Relaxed structures: Ibam SiSe2(110) on Pnma CsPbBr3(010)

4 cells of SiSe2(110) on 2 of CsPbBr3(010), with [001] along [101]; the film is strained by +3.8% and −3.0% in the plane and +0.1% along its normal. The learned potential PET-MAD placed the film on the substrate, for up to three pairs of terminations. DFT then relaxed up to 6 Å on each side of the interface, with the rest of the substrate held and the rest of the film rigid, and the same atoms of each slab alone.

The strained slab of Ibam SiSe2(110) alone (64 Se and 32 Si atoms), relaxed in r2SCAN+rVV10:
96
Lattice="7.9385 8.429 0 -7.9385 8.429 0 0 0 32" pbc="T T F"
Se 1.576 6.381 6.674
Se -4.378 8.486 6.677
Se 5.548 10.597 6.675
Se -0.408 12.701 6.676
Se -1.905 5.694 7.927
Se 2.065 9.909 7.925
Se -3.892 12.014 7.926
Se 0.077 16.23 7.926
Si -1.678 3.474 8.393
Si 0.323 5.57 8.388
Si -5.634 7.676 8.39
Si 2.291 7.688 8.391
Si -3.665 9.794 8.394
Si 4.292 9.785 8.387
Si -1.665 11.89 8.388
Si 0.304 14.009 8.393
Se 0.557 3.343 8.817
Se 4.526 7.558 8.815
Se -1.43 9.663 8.819
Se 2.539 13.878 8.819
Se 1.032 6.882 10.113
Se -4.925 8.988 10.115
Se 5.001 11.094 10.114
Se -0.957 13.202 10.113
Se 3.485 3.953 11.72
Se -2.469 6.061 11.72
Se 7.454 8.168 11.72
Se 1.5 10.275 11.72
Se 0.018 3.25 12.968
Se 3.987 7.465 12.968
Se -1.967 9.572 12.968
Se 2.003 13.786 12.968
Si 0.247 1.037 13.446
Si 2.24 3.14 13.447
Si -3.714 5.247 13.447
Si 4.216 5.252 13.446
Si -1.738 7.359 13.446
Si 6.209 7.354 13.447
Si 0.255 9.462 13.447
Si 2.231 11.573 13.446
Se 0.485 7.25 13.927
Se -5.469 9.357 13.927
Se 4.454 11.464 13.927
Se -1.5 13.571 13.927
Se 2.975 4.435 15.173
Se -2.978 6.543 15.173
Se 6.945 8.65 15.173
Se 0.991 10.757 15.173
Se -0.249 3.703 16.823
Se 3.72 7.918 16.823
Se -2.234 10.025 16.823
Se 1.736 14.239 16.823
Se 0.254 7.214 18.071
Se -5.7 9.322 18.071
Se 4.223 11.429 18.071
Se -1.731 13.536 18.071
Si 0.482 5.002 18.549
Si -5.472 7.109 18.549
Si 4.452 9.216 18.549
Si -1.502 11.323 18.549
Si -1.494 2.89 18.55
Si 2.475 7.104 18.55
Si -3.478 9.211 18.55
Si 0.491 13.426 18.55
Se 2.705 4.892 19.03
Se -3.249 6.999 19.03
Se 6.674 9.107 19.03
Se 0.72 11.214 19.03
Se -0.758 4.185 20.276
Se 3.211 8.4 20.276
Se -2.743 10.507 20.276
Se 1.226 14.721 20.276
Se -0.254 7.615 21.896
Se -6.207 9.722 21.896
Se 3.716 11.829 21.896
Se -2.238 13.937 21.896
Se 2.209 4.821 23.188
Se -3.745 6.928 23.188
Se 6.178 9.035 23.188
Se 0.224 11.142 23.188
Si 2.446 2.599 23.621
Si -3.508 4.706 23.621
Si -1.512 6.801 23.61
Si 6.415 6.813 23.621
Si -7.465 8.909 23.61
Si 0.461 8.921 23.621
Si 2.458 11.016 23.61
Si -3.496 13.123 23.61
Se -1.282 4.582 24.071
Se 2.688 8.797 24.071
Se -3.266 10.904 24.071
Se 0.703 15.119 24.071
Se 1.193 1.779 25.332
Se 5.162 5.994 25.332
Se -0.792 8.101 25.332
Se 3.178 12.315 25.332

The interface (48 Br, 16 Cs, 16 Pb, 64 Se and 32 Si atoms), relaxed in r2SCAN+rVV10:
176
Lattice="7.9385 8.429 0 -7.9385 8.429 0 0 0 56" pbc="T T F"
Br 1.505 2.503 7.151
Br -5.462 6.724 7.151
Br 2.477 6.724 7.151
Br 1.505 10.932 7.151
Pb 0.044 8.354 7.373
Pb -4.011 12.571 7.373
Pb 3.928 12.571 7.373
Pb 0.044 16.783 7.373
Br -1.63 5.936 7.938
Br -2.333 10.151 7.932
Br 5.606 10.151 7.932
Br -1.63 14.365 7.938
Cs -0.17 3.653 10.25
Br 3.457 4.221 10.203
Cs -3.786 7.87 10.248
Cs 4.153 7.87 10.248
Br -7.423 8.433 10.199
Br 0.515 8.433 10.199
Cs -0.171 12.082 10.25
Br 3.457 12.65 10.203
Br -1.507 5.868 12.796
Br -2.463 10.082 12.796
Br 5.476 10.082 12.796
Br -1.507 14.297 12.796
Pb 0 0 13.204
Pb -3.969 4.215 13.204
Pb 3.969 4.215 13.204
Pb 0 8.429 13.204
Br 1.507 2.561 13.612
Br -5.476 6.776 13.612
Br 2.463 6.776 13.612
Br 1.507 10.99 13.612
Br -3.457 4.184 16.143
Cs 0.179 4.796 16.143
Br -0.513 8.398 16.143
Br 7.426 8.398 16.143
Cs -4.148 9.011 16.143
Cs 3.791 9.011 16.143
Br -3.457 12.613 16.143
Cs 0.179 13.225 16.143
Br 1.507 2.561 18.674
Br -5.476 6.776 18.674
Br 2.463 6.776 18.674
Br 1.507 10.99 18.674
Pb 0 0 19.082
Pb -3.969 4.215 19.082
Pb 3.969 4.215 19.082
Pb 0 8.429 19.082
Br -1.507 5.868 19.491
Br -2.463 10.082 19.491
Br 5.476 10.082 19.491
Br -1.507 14.297 19.491
Cs -0.179 3.633 22.021
Br 3.457 4.245 22.021
Cs -3.791 7.847 22.021
Cs 4.148 7.847 22.021
Br -7.426 8.46 22.021
Br 0.513 8.46 22.021
Cs -0.179 12.062 22.021
Br 3.457 12.674 22.021
Br -1.417 6.024 24.529
Br 5.45 10.095 24.543
Br -1.723 14.158 24.515
Br -2.48 10.059 24.896
Pb 3.721 4.051 25.039
Pb -3.827 4.365 25.01
Br -5.595 6.693 25.034
Pb 7.732 8.239 24.996
Pb 0.169 8.581 25.048
Br 1.604 11.151 25.186
Br 1.244 2.451 25.337
Br 2.567 6.845 25.392
Cs -0.666 12.547 27.581
Cs 0.253 5.107 27.681
Cs 3.969 9.332 27.717
Cs -4.66 8.573 27.777
Br -3.318 4.714 27.936
Br -0.599 16.212 27.928
Br 0.381 8.93 28.014
Br -4.262 12.095 28.021
Se -1.795 7.682 30.128
Se 2.196 11.994 30.095
Se 0.442 1.847 30.162
Se 4.465 6.081 30.183
Se -1.328 11.315 31.266
Se 0.912 5.397 31.424
Se -5.296 7.136 31.37
Se 4.855 9.623 31.463
Si -1.084 9.098 31.767
Si 0.887 11.217 31.789
Si 2.864 13.337 31.815
Si -0.841 1.051 31.877
Si 1.129 3.169 31.887
Si 3.154 5.253 31.856
Si -3.076 6.995 31.876
Si 5.087 7.395 31.933
Se 1.141 9.003 32.258
Se -4.585 11.46 32.326
Se -2.869 4.781 32.366
Se -0.628 15.703 32.388
Se -2.368 8.401 33.525
Se 1.527 12.581 33.502
Se -0.14 2.369 33.6
Se 3.808 6.551 33.617
Se 0.233 5.651 35.167
Se -5.721 7.758 35.167
Se 4.202 9.865 35.167
Se -1.751 11.972 35.167
Se -3.233 4.947 36.415
Se 0.736 9.162 36.415
Se -5.218 11.269 36.415
Se -1.249 15.483 36.415
Si -1.012 4.837 36.894
Si 0.964 6.949 36.893
Si -4.989 9.056 36.893
Si 2.958 9.052 36.894
Si -2.996 11.159 36.894
Si 4.934 11.163 36.893
Si -1.02 13.271 36.893
Si 0.973 15.373 36.894
Se -0.782 2.625 37.374
Se 3.187 6.84 37.374
Se -2.767 8.947 37.374
Se 1.202 13.161 37.374
Se -0.276 6.132 38.62
Se -6.23 8.24 38.62
Se 3.693 10.347 38.62
Se -2.261 12.454 38.62
Se 2.453 3.293 40.27
Se -3.501 5.401 40.27
Se 6.423 7.508 40.27
Se 0.469 9.615 40.27
Se -1.013 2.59 41.518
Se 2.956 6.804 41.518
Se -2.998 8.912 41.518
Se 0.971 13.126 41.518
Si 1.209 2.48 41.997
Si 3.185 4.591 41.996
Si -2.769 6.699 41.996
Si 5.178 6.694 41.997
Si -0.776 8.801 41.997
Si 7.154 8.806 41.996
Si 1.2 10.913 41.996
Si 3.193 13.016 41.997
Se -0.547 6.589 42.477
Se -6.5 8.697 42.477
Se 3.423 10.804 42.477
Se -2.531 12.911 42.477
Se 1.944 3.775 43.724
Se -4.01 5.882 43.724
Se 5.913 7.989 43.724
Se -0.04 10.097 43.724
Se -1.52 2.99 45.343
Se 2.449 7.205 45.343
Se -3.505 9.312 45.343
Se 0.464 13.527 45.343
Se -1.043 6.518 46.635
Se -6.997 8.625 46.635
Se 2.926 10.732 46.635
Se -3.027 12.839 46.635
Si -0.806 4.296 47.068
Si 1.191 6.391 47.057
Si -4.763 8.498 47.057
Si 3.163 8.511 47.068
Si -2.791 10.618 47.068
Si 5.16 10.606 47.057
Si -0.794 12.713 47.057
Si 1.179 14.832 47.068
Se 1.421 4.172 47.519
Se -4.533 6.28 47.519
Se 5.39 8.387 47.519
Se -0.564 10.494 47.519
Se -2.058 3.476 48.779
Se 1.911 7.691 48.779
Se -4.043 9.798 48.779
Se -0.074 14.012 48.779
